Relaxed surfaces of HgCdTe2 (I-42d)

Miller indices refer to the conventional cell with roughly a = 6.6 Å, c = 13.1 Å. A slab's termination, or an adsorbate's site, needn't be the most stable one. Unless it was free, the lattice is the bulk crystal's, which may come from another functional.

A (110) slab (6 Cd, 6 Hg and 12 Te atoms), relaxed in r2SCAN:
24
Lattice="8.044 0 0 -2.6912 7.5805 0 0 0 25.9891" pbc="T T F"
Te -1.34 6.626 6.95
Te 4.004 2.866 6.98
Hg 3.723 0.234 7.83
Cd 6.398 3.998 7.842
Cd 2.755 3.726 9.347
Hg -2.597 7.513 9.278
Te 0.088 2.772 9.625
Te 2.764 6.565 9.615
Te 4.088 2.784 11.734
Te -1.293 6.597 11.739
Cd 1.39 7.52 11.949
Hg -1.283 3.766 11.994
Hg 2.739 3.766 13.996
Cd -2.632 7.52 14.04
Te 0.066 2.784 14.255
Te 2.729 6.597 14.25
Te 4.11 2.772 16.364
Te -1.258 6.565 16.374
Cd -1.267 3.726 16.642
Hg 1.425 7.513 16.711
Cd 2.376 3.998 18.147
Hg 7.745 0.234 18.159
Te -0.018 2.866 19.009
Te 2.682 6.626 19.039

A (102) slab (10 Cd, 10 Hg and 20 Te atoms), relaxed in r2SCAN:
40
Lattice="6.5619 0 0 0 18.5726 0 0 0 23.6756" pbc="T T F"
Te 4.91 2.336 6.973
Te 4.9 6.969 6.982
Te 4.874 11.59 7.01
Te 4.88 16.25 6.994
Cd 6.215 4.655 7.792
Cd 6.203 9.287 7.807
Hg 6.163 13.922 7.792
Hg 6.186 18.566 7.779
Hg 3.484 2.341 9.387
Hg 3.49 6.961 9.406
Cd 3.422 11.601 9.425
Cd 3.414 16.261 9.407
Te 1.784 0.022 9.534
Te 1.777 13.93 9.534
Te 1.783 4.651 9.565
Te 1.783 9.273 9.567
Cd 0.11 0.013 11.821
Te 5.006 2.328 11.838
Te 4.985 11.614 11.838
Hg 0.078 13.944 11.821
Te 4.995 16.276 11.811
Cd 0.11 4.642 11.855
Te 4.995 6.952 11.864
Hg 0.078 9.285 11.854
Te 1.783 0.005 14.11
Te 1.784 4.633 14.141
Te 1.777 9.298 14.141
Te 1.783 13.955 14.108
Hg 3.484 2.315 14.288
Cd 3.414 6.967 14.269
Cd 3.422 11.628 14.25
Hg 3.49 16.267 14.27
Cd 6.215 0.001 15.884
Hg 6.186 4.663 15.897
Hg 6.163 9.306 15.883
Cd 6.203 13.942 15.868
Te 4.91 2.32 16.702
Te 4.88 6.979 16.681
Te 4.874 11.638 16.665
Te 4.9 16.26 16.693

A (001) slab (4 Cd, 4 Hg and 8 Te atoms), relaxed in r2SCAN with the first 6 atoms held:
16
Lattice="6.5619 0 0 0 6.5619 0 0 0 27.5218" pbc="T T F"
Te 4.921 1.634 12.118
Te 1.64 4.928 12.118
Cd 0 0 13.761
Hg 3.281 3.281 13.761
Te 1.634 1.64 15.404
Te 4.928 4.921 15.404
Hg 0 0 8.599
Te 1.863 1.854 8.758
Te 4.699 4.708 8.758
Cd 3.281 0 10.458
Hg 0 3.281 10.455
Hg 3.281 0 17.074
Cd 0 3.281 17.063
Te 5.152 1.425 18.756
Cd 3.281 3.281 18.826
Te 1.41 5.137 18.756

A (100) slab (8 Cd, 8 Hg and 16 Te atoms), relaxed in r2SCAN:
32
Lattice="6.5619 0 0 0 13.1418 0 0 0 27.5037" pbc="T T F"
Hg 3.297 3.279 8.607
Cd 3.265 9.855 8.696
Te 1.424 1.43 8.764
Te 5.151 5.146 8.753
Te 1.41 7.973 8.754
Te 5.131 11.725 8.766
Hg 3.283 6.565 10.448
Hg 6.558 9.846 10.437
Cd 3.283 0.009 10.459
Cd 0.009 3.294 10.456
Te 4.878 1.698 12.108
Te 1.677 4.892 12.122
Te 4.887 8.247 12.122
Te 1.685 11.457 12.105
Hg 6.549 0.001 13.628
Cd 0.004 6.568 13.669
Cd 3.285 9.859 13.835
Hg 3.268 3.284 13.876
Te 1.597 1.587 15.396
Te 4.966 4.971 15.398
Te 1.606 8.181 15.381
Te 4.958 11.536 15.382
Cd 0.002 3.276 17.044
Cd 3.29 13.134 17.047
Hg 3.278 6.581 17.066
Hg 0.002 9.862 17.056
Te 4.705 1.856 18.74
Te 1.85 4.702 18.738
Te 4.691 8.454 18.75
Cd 6.546 6.573 18.807
Te 1.87 11.281 18.75
Hg 0.016 0.007 18.896
